Relaxed structures from a DFT study of interstitial C near the interface of SiO2 on 4H-SiC(1-100)

They can include metastable forms and reference structures, such as a clean host or a free molecule. Learned potentials proposed many of the starting structures, and made any amorphous part.

A periodic cell (C81H4O69Si112, charge +3, net moment 1 μB), relaxed in r2SCAN:
266
Lattice="12.3112 0 0 0 10.0772 0 -0.1149 0.7693 25.09" pbc="T T T"
C 7.801 7.074 0.148
C 4.625 7.218 0.144
Si 7.62 5.161 0.165
Si 4.529 5.302 0.164
C 1.487 7.213 0.234
H 3.042 10.066 0.165
Si 10.742 5.141 0.333
Si 1.484 5.321 0.304
C 10.729 7.04 0.332
Si 6.094 2.721 1.135
Si 3.029 2.819 1.12
C 6.077 4.609 1.056
C 9.151 4.569 1.132
Si 3.059 7.802 1.128
Si 6.151 7.819 1.078
Si 9.182 2.723 1.225
Si 12.297 2.684 1.15
C 12.301 4.575 1.173
C 3.038 4.713 1.189
Si 9.208 7.83 1.227
Si 12.292 7.814 1.187
C 3.047 9.668 1.19
C 6.174 9.689 1.153
C 9.194 9.695 1.169
C 12.233 9.679 1.182
Si 1.502 0.237 2.032
Si 4.592 0.243 2.018
C 1.529 2.128 2.033
C 4.553 2.139 2.011
Si 7.661 0.232 2.09
Si 10.727 0.232 2.088
C 7.632 2.121 2.072
C 10.744 2.121 2.071
Si 9.178 5.246 2.914
Si 12.282 5.241 2.946
Si 3.046 5.291 2.947
Si 6.11 5.252 2.877
C 9.2 7.147 2.944
C 12.281 7.143 2.938
C 3.056 7.18 2.92
C 6.15 7.154 2.862
Si 7.65 2.746 3.831
Si 10.74 2.746 3.831
Si 1.511 2.752 3.815
Si 4.571 2.752 3.8
C 1.511 4.642 3.848
C 4.586 4.644 3.816
C 7.644 4.635 3.808
C 10.727 4.634 3.819
Si 1.516 7.793 3.822
Si 4.598 7.797 3.79
Si 7.655 7.78 3.826
Si 10.749 7.779 3.834
C 1.498 9.68 3.816
C 4.595 9.682 3.805
C 7.666 9.664 3.848
C 10.73 9.664 3.842
Si 3.046 0.232 4.69
Si 6.121 0.23 4.707
Si 9.202 0.226 4.727
Si 12.271 0.233 4.703
C 3.042 2.128 4.708
C 6.111 2.123 4.701
C 9.2 2.121 4.721
C 12.278 2.129 4.712
Si 1.505 5.273 5.622
Si 4.588 5.271 5.592
Si 7.657 5.265 5.593
Si 10.736 5.267 5.598
C 1.513 7.168 5.617
C 4.595 7.169 5.589
C 7.66 7.158 5.607
C 10.743 7.158 5.603
Si 6.123 2.748 6.465
Si 9.206 2.747 6.492
Si 3.039 2.76 6.475
Si 12.267 2.761 6.482
C 3.053 4.649 6.517
C 6.118 4.637 6.484
C 9.205 4.635 6.49
C 12.269 4.647 6.515
Si 3.059 7.794 6.49
Si 6.123 7.787 6.494
Si 9.209 7.785 6.483
Si 12.274 7.791 6.486
C 3.037 9.683 6.479
C 6.126 9.672 6.487
C 9.209 9.671 6.499
C 12.261 9.679 6.474
Si 4.585 0.228 7.341
Si 1.475 0.253 7.325
C 4.584 2.125 7.342
Si 7.672 0.226 7.359
Si 10.74 0.236 7.385
C 1.488 2.148 7.366
C 7.661 2.117 7.362
C 10.746 2.133 7.405
Si 3.057 5.277 8.304
Si 6.126 5.265 8.254
Si 9.215 5.263 8.267
Si 12.263 5.277 8.298
C 3.06 7.172 8.315
C 6.129 7.16 8.294
C 9.223 7.156 8.259
C 12.266 7.167 8.284
Si 7.667 2.74 9.125
Si 1.47 2.776 9.135
Si 4.596 2.759 9.086
C 7.662 4.624 9.11
Si 1.486 7.829 9.105
Si 7.701 7.774 9.137
C 1.443 9.697 9.088
C 4.578 9.659 9.134
C 7.687 9.661 9.137
Si 10.743 2.757 9.19
C 4.612 4.649 9.206
C 10.733 4.647 9.232
C 1.499 4.678 9.204
Si 4.607 7.775 9.213
Si 10.732 7.791 9.176
C 10.742 9.678 9.175
C 3.039 2.113 9.908
Si 2.986 10.322 9.859
Si 6.142 10.301 9.95
C 6.106 2.096 9.971
C 9.194 2.115 10.038
Si 9.21 10.312 10.049
C -0.019 2.15 10.125
Si 12.257 10.328 10.07
Si 7.678 5.22 10.86
C 7.793 7.123 10.91
Si 4.696 5.196 11.041
Si 1.542 5.299 10.994
Si 10.738 5.279 11.043
C 10.749 7.172 10.993
C 1.573 7.308 10.95
C 4.795 7.103 11.083
Si 3.019 2.682 11.628
C 2.884 9.552 11.568
Si 6.089 2.64 11.74
C 2.541 8.124 11.663
C 6.169 9.659 11.721
Si 9.215 2.709 11.813
C 3.08 4.571 11.821
C 9.142 4.58 11.814
Si 6.37 7.801 11.79
C 9.211 9.718 11.841
Si -0.026 2.795 11.939
C 6.227 4.513 11.892
Si 9.235 7.843 11.887
Si 12.232 7.826 11.856
C 12.237 9.668 11.89
C -0.004 4.699 11.959
Si 4.522 10.17 12.327
C 4.487 1.912 12.596
C 1.594 2.042 12.662
C 7.619 2.115 12.665
C 10.735 2.13 12.741
Si 3.911 7.527 12.675
Si 1.471 10.249 12.697
Si 7.657 10.342 12.7
Si 10.725 10.341 12.821
O 8.697 4.953 13.18
O 0.018 7.131 13.327
O 6.494 7.489 13.417
O 9.055 7.582 13.516
H 4.341 8.826 13.464
Si 7.16 4.441 13.567
Si 3.102 5.027 13.624
Si 0.137 5.527 13.658
H 10.658 2.526 13.765
O 3.947 6.4 13.766
O 7.304 2.823 13.913
O 2.091 2.406 13.99
Si 3.749 2.444 14.216
O 1.635 5.252 14.219
O 1.858 9.671 14.161
O 7.602 9.708 14.197
O 4.051 4.019 14.435
Si 7.734 8.082 14.361
O 10.808 9.86 14.376
O 11.431 5.114 14.824
O 6.603 5.134 14.87
O 4.192 1.77 15.578
O 2.805 7.727 15.724
Si 1.782 8.993 15.666
O 7.667 7.772 15.931
O 0.245 8.539 15.88
Si 11.178 9.406 15.906
O 11.061 3.063 16.419
Si 11.364 4.655 16.388
Si 6.093 5.088 16.411
O 5.033 6.315 16.526
O 9.961 8.621 16.581
O 11.504 0.582 16.839
O 2.288 10.079 16.754
Si 4.219 2.704 16.949
O 5.506 3.653 16.885
Si 3.96 7.46 16.872
O 2.974 3.733 17.078
O 0.494 4.884 17.129
O 10.133 5.403 17.098
O 4.606 8.955 17.136
O 7.418 5.201 17.274
Si 8.518 8.31 17.257
Si 11.692 2.016 17.488
O 0.933 2.375 17.752
Si 1.56 3.868 17.85
Si 3.579 10.088 17.77
O 7.777 9.602 17.942
O 4.193 1.494 18.025
Si 8.801 5.481 18.022
O 3.175 7.054 18.231
O 8.676 7.093 18.343
O 10.996 2.161 18.928
O 8.895 4.329 19.17
O 3.123 9.528 19.216
O 1.833 4.318 19.374
Si 8.018 10.175 19.481
Si 3.298 7.954 19.584
O 9.594 9.753 19.585
O 7.893 1.75 19.777
O 4.8 7.729 20.132
Si 8.56 3.206 20.325
O 11.693 8.125 20.34
O 7.013 9.278 20.446
Si 11.277 2.15 20.529
O 2.087 7.546 20.542
Si 10.685 9.359 20.704
Si 1.208 4.32 20.868
O 0.206 3.058 21.005
Si 6.097 8.043 21.04
O 11.547 10.698 21.011
O 9.9 2.754 21.125
O 0.368 5.703 21.078
Si 0.591 7.309 21.093
O 6.924 6.653 21.233
O 7.774 4.141 21.442
O 2.437 4.142 21.944
O 9.684 8.981 21.923
Si 7.781 5.612 22.14
O 9.224 6.41 22.344
O 5.5 8.348 22.513
O 0.567 7.902 22.597
Si 9.356 7.882 23.006
O 2.932 8.962 23.104
Si 2.745 4.523 23.48
Si 1.399 8.811 23.624
Si 4.477 8.947 23.584
O 7.303 5.463 23.702
O 0.768 10.326 23.677
O 4.962 10.512 23.729
O 7.643 0.921 23.849
O 4.095 5.44 23.753
O 10.495 0.9 23.879
O 1.463 5.445 23.903
O 8.009 8.271 23.913
H 10.689 5.502 24.011
O 10.576 8.174 24.07
Si 6.165 1.148 24.535
Si 11.987 1.076 24.543
Si 9.068 1.245 24.575
O 2.861 3.287 24.573
O 5.956 2.754 24.748
O -0.093 2.693 24.762
O 9.073 2.862 24.811

A periodic cell (C81H4O69Si112, charge +4), relaxed in r2SCAN:
266
Lattice="12.3112 0 0 0 10.0772 0 -0.1149 0.7693 25.09" pbc="T T T"
Si 7.624 5.132 0.139
C 7.872 7.043 0.091
C 4.64 7.216 0.139
Si 4.529 5.297 0.156
C 1.479 7.21 0.228
H 3.043 10.068 0.16
Si 10.736 5.11 0.315
Si 1.485 5.318 0.296
C 10.708 7.012 0.292
C 6.082 4.612 1.049
Si 6.095 2.72 1.133
Si 12.297 2.682 1.147
Si 3.029 2.821 1.112
C 9.151 4.561 1.131
Si 3.054 7.806 1.135
Si 6.12 7.839 1.118
Si 9.18 2.713 1.227
C 12.301 4.577 1.167
C 3.04 4.716 1.186
Si 12.297 7.827 1.199
C 3.049 9.67 1.185
C 6.179 9.693 1.153
C 9.196 9.706 1.167
C 12.23 9.683 1.178
Si 9.201 7.864 1.252
Si 1.502 0.241 2.036
Si 4.585 0.25 2.025
C 1.529 2.132 2.03
C 4.553 2.143 2.008
Si 7.659 0.24 2.1
Si 10.73 0.24 2.095
C 7.631 2.123 2.075
C 10.746 2.124 2.071
Si 9.176 5.244 2.914
Si 12.278 5.241 2.944
Si 3.045 5.292 2.947
Si 6.11 5.251 2.877
C 9.198 7.148 2.937
C 12.274 7.144 2.934
C 3.055 7.183 2.919
C 6.151 7.155 2.868
Si 7.65 2.749 3.837
Si 10.739 2.75 3.836
Si 1.51 2.755 3.816
Si 4.57 2.755 3.804
C 1.509 4.646 3.845
C 4.586 4.647 3.813
C 7.643 4.639 3.808
C 10.725 4.638 3.818
Si 1.515 7.798 3.829
Si 4.59 7.803 3.805
Si 7.651 7.787 3.843
Si 10.749 7.786 3.847
C 1.497 9.682 3.814
C 4.595 9.686 3.804
C 7.667 9.666 3.85
C 10.729 9.667 3.842
Si 3.043 0.237 4.698
Si 6.119 0.236 4.717
Si 9.202 0.231 4.738
Si 12.271 0.238 4.712
C 3.041 2.132 4.707
C 6.11 2.127 4.702
C 9.199 2.125 4.722
C 12.278 2.132 4.712
Si 1.503 5.275 5.626
Si 4.588 5.274 5.597
Si 7.657 5.268 5.6
Si 10.734 5.27 5.604
C 1.511 7.171 5.615
C 4.594 7.171 5.591
C 7.66 7.161 5.61
C 10.741 7.16 5.604
Si 3.038 2.763 6.48
Si 6.123 2.752 6.472
Si 9.206 2.75 6.499
Si 12.266 2.764 6.488
C 6.117 4.641 6.485
C 9.204 4.638 6.491
C 3.051 4.653 6.516
C 12.268 4.65 6.514
Si 3.057 7.797 6.498
Si 6.121 7.79 6.503
Si 9.209 7.789 6.493
Si 12.273 7.795 6.494
C 3.036 9.686 6.479
C 6.125 9.675 6.489
C 9.209 9.675 6.501
C 12.26 9.682 6.475
Si 4.583 0.231 7.349
Si 1.473 0.257 7.333
C 4.583 2.128 7.343
Si 7.671 0.23 7.368
Si 10.74 0.239 7.394
C 7.66 2.12 7.364
C 10.746 2.136 7.406
C 1.487 2.151 7.367
Si 3.056 5.28 8.309
Si 6.125 5.268 8.26
Si 9.214 5.265 8.274
Si 12.262 5.28 8.304
C 3.059 7.175 8.315
C 6.127 7.163 8.296
C 9.222 7.158 8.262
C 12.265 7.17 8.285
Si 7.666 2.743 9.133
Si 1.469 2.78 9.141
Si 4.595 2.762 9.093
C 7.661 4.626 9.111
Si 1.485 7.832 9.111
Si 7.7 7.777 9.143
C 1.442 9.7 9.09
C 4.577 9.661 9.136
C 7.685 9.663 9.139
Si 10.743 2.76 9.197
C 10.732 4.649 9.233
C 1.499 4.681 9.204
C 4.611 4.652 9.207
Si 4.606 7.778 9.221
Si 10.732 7.794 9.183
C 10.741 9.681 9.178
C 3.038 2.115 9.909
Si 2.985 10.325 9.865
C 6.105 2.099 9.973
C 9.193 2.118 10.04
Si 6.141 10.304 9.956
C -0.02 2.152 10.127
Si 9.209 10.315 10.055
Si 12.257 10.331 10.077
Si 7.677 5.222 10.866
C 7.792 7.126 10.91
Si 4.695 5.199 11.048
Si 1.541 5.301 10.999
Si 10.738 5.282 11.049
C 10.748 7.174 10.995
C 1.573 7.311 10.951
C 4.792 7.106 11.084
Si 3.019 2.684 11.633
C 2.884 9.554 11.57
Si 6.087 2.642 11.746
C 2.541 8.127 11.665
C 6.167 9.661 11.723
Si 9.214 2.711 11.82
C 3.079 4.573 11.824
C 9.141 4.582 11.817
Si 6.369 7.802 11.792
C 9.21 9.72 11.844
Si -0.026 2.798 11.945
C 6.225 4.515 11.894
Si 9.234 7.845 11.89
Si 12.231 7.829 11.861
C 12.237 9.671 11.892
C -0.004 4.702 11.96
Si 4.521 10.172 12.334
C 4.486 1.914 12.599
C 1.593 2.044 12.666
C 7.618 2.116 12.668
C 10.734 2.133 12.744
Si 3.91 7.531 12.68
Si 1.47 10.25 12.704
Si 7.656 10.343 12.706
Si 10.724 10.344 12.826
O 8.696 4.955 13.182
O 0.018 7.133 13.328
O 6.491 7.487 13.416
O 9.053 7.581 13.516
H 4.34 8.831 13.47
Si 7.159 4.443 13.573
Si 3.101 5.029 13.63
Si 0.137 5.529 13.661
H 10.657 2.528 13.768
O 3.947 6.402 13.768
O 7.301 2.824 13.915
O 2.09 2.409 13.992
Si 3.749 2.445 14.221
O 1.634 5.253 14.221
O 1.86 9.668 14.163
O 7.599 9.704 14.2
O 4.052 4.021 14.436
Si 7.731 8.078 14.362
O 10.809 9.863 14.379
O 11.425 5.111 14.818
O 6.606 5.135 14.877
O 4.19 1.766 15.579
O 2.801 7.723 15.73
Si 1.78 8.99 15.671
O 7.662 7.76 15.93
O 0.243 8.537 15.881
Si 11.175 9.402 15.908
O 11.06 3.056 16.408
Si 11.359 4.649 16.38
Si 6.088 5.085 16.416
O 5.027 6.311 16.53
O 9.958 8.611 16.573
O 2.285 10.077 16.758
O 11.493 0.573 16.852
O 5.504 3.649 16.887
Si 3.957 7.457 16.877
Si 4.217 2.701 16.951
O 2.971 3.73 17.075
O 0.487 4.879 17.122
O 10.125 5.394 17.087
O 4.602 8.951 17.145
Si 8.517 8.298 17.25
O 7.408 5.199 17.289
Si 11.688 2.013 17.481
O 0.93 2.37 17.748
Si 1.555 3.864 17.84
Si 3.575 10.088 17.773
O 7.774 9.59 17.935
O 4.189 1.493 18.029
Si 8.8 5.476 18.017
O 3.177 7.05 18.242
O 8.68 7.088 18.344
O 10.993 2.174 18.924
O 8.903 4.328 19.171
O 3.119 9.529 19.221
O 1.825 4.317 19.366
Si 8.023 10.17 19.463
Si 3.302 7.957 19.586
O 9.602 9.754 19.569
O 7.894 1.741 19.76
O 4.803 7.738 20.145
Si 8.562 3.191 20.305
O 11.715 8.128 20.317
O 7.033 9.274 20.449
Si 11.277 2.155 20.521
O 2.105 7.546 20.566
Si 10.708 9.364 20.667
Si 1.205 4.32 20.857
O 0.199 3.065 21.013
Si 6.108 8.045 21.032
O 11.558 10.701 20.999
O 9.893 2.741 21.124
O 0.371 5.707 21.081
Si 0.601 7.309 21.083
O 6.933 6.652 21.231
O 7.759 4.117 21.425
O 2.438 4.141 21.936
O 9.718 8.965 21.899
Si 7.774 5.583 22.111
O 9.231 6.373 22.322
O 5.533 8.351 22.523
O 0.549 7.907 22.595
Si 9.379 7.848 22.943
O 2.94 8.946 23.106
Si 2.745 4.522 23.465
Si 1.401 8.811 23.609
Si 4.488 8.948 23.571
O 4.095 5.442 23.747
O 7.308 5.442 23.682
O 0.776 10.327 23.678
O 4.958 10.514 23.73
O 7.644 0.908 23.849
O 10.495 0.891 23.877
O 1.466 5.447 23.897
O 8.058 8.262 23.911
H 10.684 5.472 23.993
O 10.55 8.166 24.073
Si 6.165 1.149 24.527
Si 11.99 1.079 24.533
Si 9.07 1.248 24.564
O 2.862 3.29 24.568
O 5.963 2.754 24.747
O -0.096 2.694 24.758
O 9.072 2.862 24.809

A periodic cell (C81H4O69Si112, net moment 2 μB), relaxed in r2SCAN:
266
Lattice="12.3112 0 0 0 10.0772 0 -0.1149 0.7693 25.09" pbc="T T T"
C 4.616 7.198 0.149
Si 7.631 5.173 0.187
Si 4.538 5.284 0.17
C 7.769 7.078 0.206
C 1.5 7.191 0.236
H 3.048 10.038 0.171
Si 1.489 5.301 0.314
Si 10.76 5.152 0.35
C 10.751 7.044 0.371
Si 6.106 2.699 1.136
Si 3.037 2.792 1.123
C 6.084 4.584 1.053
C 9.163 4.55 1.128
Si 3.067 7.771 1.127
Si 6.172 7.78 1.054
Si -0.006 2.66 1.159
Si 9.194 2.706 1.224
C -0.001 4.546 1.177
C 3.045 4.685 1.185
Si 9.223 7.767 1.198
Si 12.291 7.77 1.182
C 3.054 9.64 1.195
C 12.245 9.649 1.191
C 6.177 9.663 1.157
C 9.201 9.662 1.175
Si 1.51 0.204 2.039
Si 4.603 0.212 2.021
C 1.538 2.097 2.031
C 4.561 2.111 2.005
Si 7.674 0.198 2.087
Si 10.731 0.196 2.091
C 7.643 2.095 2.066
C 10.752 2.091 2.071
Si 6.12 5.226 2.876
Si 9.191 5.222 2.916
Si 3.057 5.261 2.949
C -0.014 7.113 2.944
C 3.065 7.149 2.918
C 6.159 7.126 2.855
Si 12.294 5.212 2.951
C 9.219 7.118 2.951
Si 1.523 2.718 3.816
Si 4.581 2.72 3.799
Si 7.661 2.716 3.827
Si 10.75 2.715 3.833
C 1.523 4.608 3.845
C 4.596 4.611 3.809
C 7.655 4.604 3.802
C 10.738 4.602 3.819
Si 7.674 7.745 3.814
Si 10.76 7.743 3.84
Si 1.526 7.758 3.827
Si 4.614 7.762 3.786
C 1.511 9.646 3.819
C 7.677 9.633 3.844
C 10.742 9.631 3.847
C 4.606 9.651 3.804
Si 3.059 0.195 4.698
Si 6.134 0.196 4.708
Si 9.211 0.192 4.732
Si 12.285 0.196 4.711
C -0.022 2.094 4.708
C 3.054 2.092 4.701
C 6.123 2.09 4.691
C 9.209 2.09 4.718
Si 1.517 5.238 5.621
Si 4.6 5.238 5.588
Si 7.669 5.236 5.587
Si 10.747 5.237 5.601
C 1.526 7.133 5.614
C 4.609 7.135 5.578
C 7.679 7.127 5.593
C 10.762 7.127 5.617
Si -0.03 2.723 6.481
Si 3.052 2.716 6.474
Si 6.135 2.713 6.46
Si 9.215 2.715 6.494
C 3.064 4.608 6.503
C 6.132 4.603 6.469
C 9.213 4.605 6.485
C 12.279 4.612 6.505
Si -0.013 7.754 6.514
Si 3.072 7.754 6.493
Si 6.145 7.753 6.481
Si 9.22 7.753 6.494
C 3.055 9.644 6.481
C 6.141 9.64 6.481
C 9.218 9.641 6.502
C 12.278 9.641 6.478
C 4.601 2.084 7.326
Si 1.494 10.275 7.347
C 1.498 2.096 7.354
C 7.67 2.087 7.359
C 10.758 2.099 7.397
Si 4.605 10.265 7.357
Si 7.678 10.27 7.376
Si 10.756 10.277 7.388
Si 6.137 5.238 8.241
Si -0.037 5.247 8.293
Si 3.07 5.236 8.293
Si 9.22 5.237 8.268
C -0.005 7.136 8.314
C 3.082 7.129 8.287
C 6.157 7.13 8.256
C 9.231 7.131 8.273
Si 1.487 2.735 9.121
Si 4.61 2.727 9.072
Si 7.669 2.712 9.13
C 7.668 4.599 9.105
C 1.478 9.646 9.109
C 4.604 9.623 9.141
Si 10.758 2.725 9.188
C 1.499 4.619 9.164
C 4.628 4.602 9.17
C 10.738 4.616 9.215
Si 4.632 7.733 9.176
Si 1.558 7.76 9.201
Si 7.694 7.754 9.158
Si 10.755 7.761 9.189
C 7.684 9.64 9.15
C 10.762 9.65 9.165
C 3.057 2.101 9.868
Si 3.03 10.312 9.882
C 6.112 2.076 9.975
C 9.205 2.085 10.025
Si 6.138 10.273 10.023
Si 9.227 10.278 10.04
C -0.006 2.117 10.116
Si -0.027 10.286 10.076
Si 7.665 5.228 10.856
C 4.731 7.065 10.95
C 7.726 7.124 10.94
Si 1.519 5.231 10.95
Si 4.68 5.176 10.999
Si 10.733 5.273 11.02
C 1.616 7.146 11.023
C 10.761 7.159 10.997
Si 3.049 2.617 11.617
C 2.777 9.878 11.604
Si 6.078 2.651 11.739
Si 9.219 2.693 11.796
C 3.062 4.507 11.759
C 9.14 4.566 11.784
Si 0.015 7.77 11.844
Si 6.234 7.793 11.842
C 6.245 9.667 11.779
C 9.259 9.686 11.822
Si -0.03 2.796 11.931
C 6.23 4.522 11.879
C -0.041 4.676 11.933
Si 9.224 7.809 11.872
C 12.235 9.634 11.88
Si 3.264 7.494 11.989
C 3.565 9.174 12.525
C 4.53 2.01 12.63
C 7.627 2.102 12.646
C 1.573 2.116 12.679
C 10.735 2.096 12.723
Si 1.404 10.334 12.71
Si 7.741 10.315 12.677
Si 10.745 10.297 12.795
Si 4.927 10.264 12.966
O 8.713 4.928 13.161
O -0.03 7.11 13.348
O 3.484 6.649 13.367
Si 7.172 4.43 13.542
Si 3.005 5.131 13.511
O 6.444 7.507 13.475
O 9.041 7.529 13.502
Si 0.088 5.505 13.633
H 10.658 2.49 13.747
O 7.335 2.816 13.905
O 2.109 2.531 13.976
Si 3.767 2.656 14.168
O 1.554 5.169 14.214
O 7.764 9.701 14.193
O 1.625 9.806 14.228
Si 7.734 8.072 14.34
O 4.032 4.257 14.406
O 10.813 9.834 14.369
H 5.365 10.149 14.364
O 11.365 5.1 14.805
O 6.668 5.112 14.882
O 4.142 1.962 15.552
O 2.783 7.8 15.687
Si 1.731 9.043 15.655
O 7.673 7.786 15.931
Si 11.174 9.412 15.897
O 0.223 8.523 15.966
O 10.999 3.09 16.444
Si 11.298 4.681 16.366
Si 6.07 5.158 16.382
O 5.034 6.41 16.419
O 9.955 8.664 16.613
O 11.499 0.615 16.809
Si 3.961 7.546 16.791
O 2.253 10.116 16.766
Si 4.16 2.816 16.939
O 5.451 3.763 16.926
O 2.924 3.85 17.09
O 0.408 4.933 17.147
O 10.059 5.431 17.064
O 4.602 9.04 17.09
Si 8.505 8.338 17.249
O 7.343 5.286 17.329
Si 11.672 2.037 17.474
O 0.908 2.429 17.729
Si 3.563 10.154 17.738
Si 1.503 3.934 17.84
O 4.139 1.578 17.993
Si 8.756 5.524 18.023
O 7.765 9.629 17.953
O 3.217 7.111 18.173
O 8.67 7.136 18.359
O 10.999 2.152 18.931
O 8.873 4.352 19.158
O 3.164 9.575 19.201
O 1.791 4.352 19.373
Si 3.317 7.99 19.537
Si 8.006 10.194 19.492
O 9.581 9.781 19.61
O 7.878 1.775 19.785
O 4.804 7.74 20.117
Si 8.547 3.237 20.325
O 11.686 8.151 20.345
Si 11.267 2.159 20.531
O 2.077 7.566 20.458
O 6.996 9.3 20.454
Si 10.665 9.37 20.735
Si 1.192 4.34 20.874
O 0.192 3.076 21.009
Si 6.093 8.049 21.045
O 11.531 10.714 21.031
O 9.892 2.781 21.112
O 0.365 5.729 21.078
Si 0.601 7.335 21.07
O 6.925 6.663 21.229
O 7.774 4.171 21.446
O 2.429 4.146 21.941
O 9.668 8.983 21.94
Si 7.795 5.645 22.16
O 9.233 6.431 22.346
O 5.473 8.332 22.506
O 0.621 7.907 22.57
Si 9.37 7.897 23.065
O 2.938 8.972 23.111
Si 2.744 4.513 23.486
Si 1.409 8.799 23.642
Si 4.478 8.93 23.605
O 4.097 5.423 23.75
O 7.309 5.475 23.713
O 0.774 10.314 23.682
O 4.979 10.492 23.73
O 7.653 0.909 23.854
O 10.502 0.88 23.886
O 1.462 5.429 23.905
O 7.994 8.25 23.902
H 10.703 5.503 24.031
O 10.649 8.133 24.042
Si 11.99 1.048 24.562
Si 6.178 1.122 24.551
Si 9.077 1.215 24.596
O 2.863 3.268 24.565
O 5.963 2.732 24.746
O -0.085 2.667 24.766
O 9.087 2.837 24.812
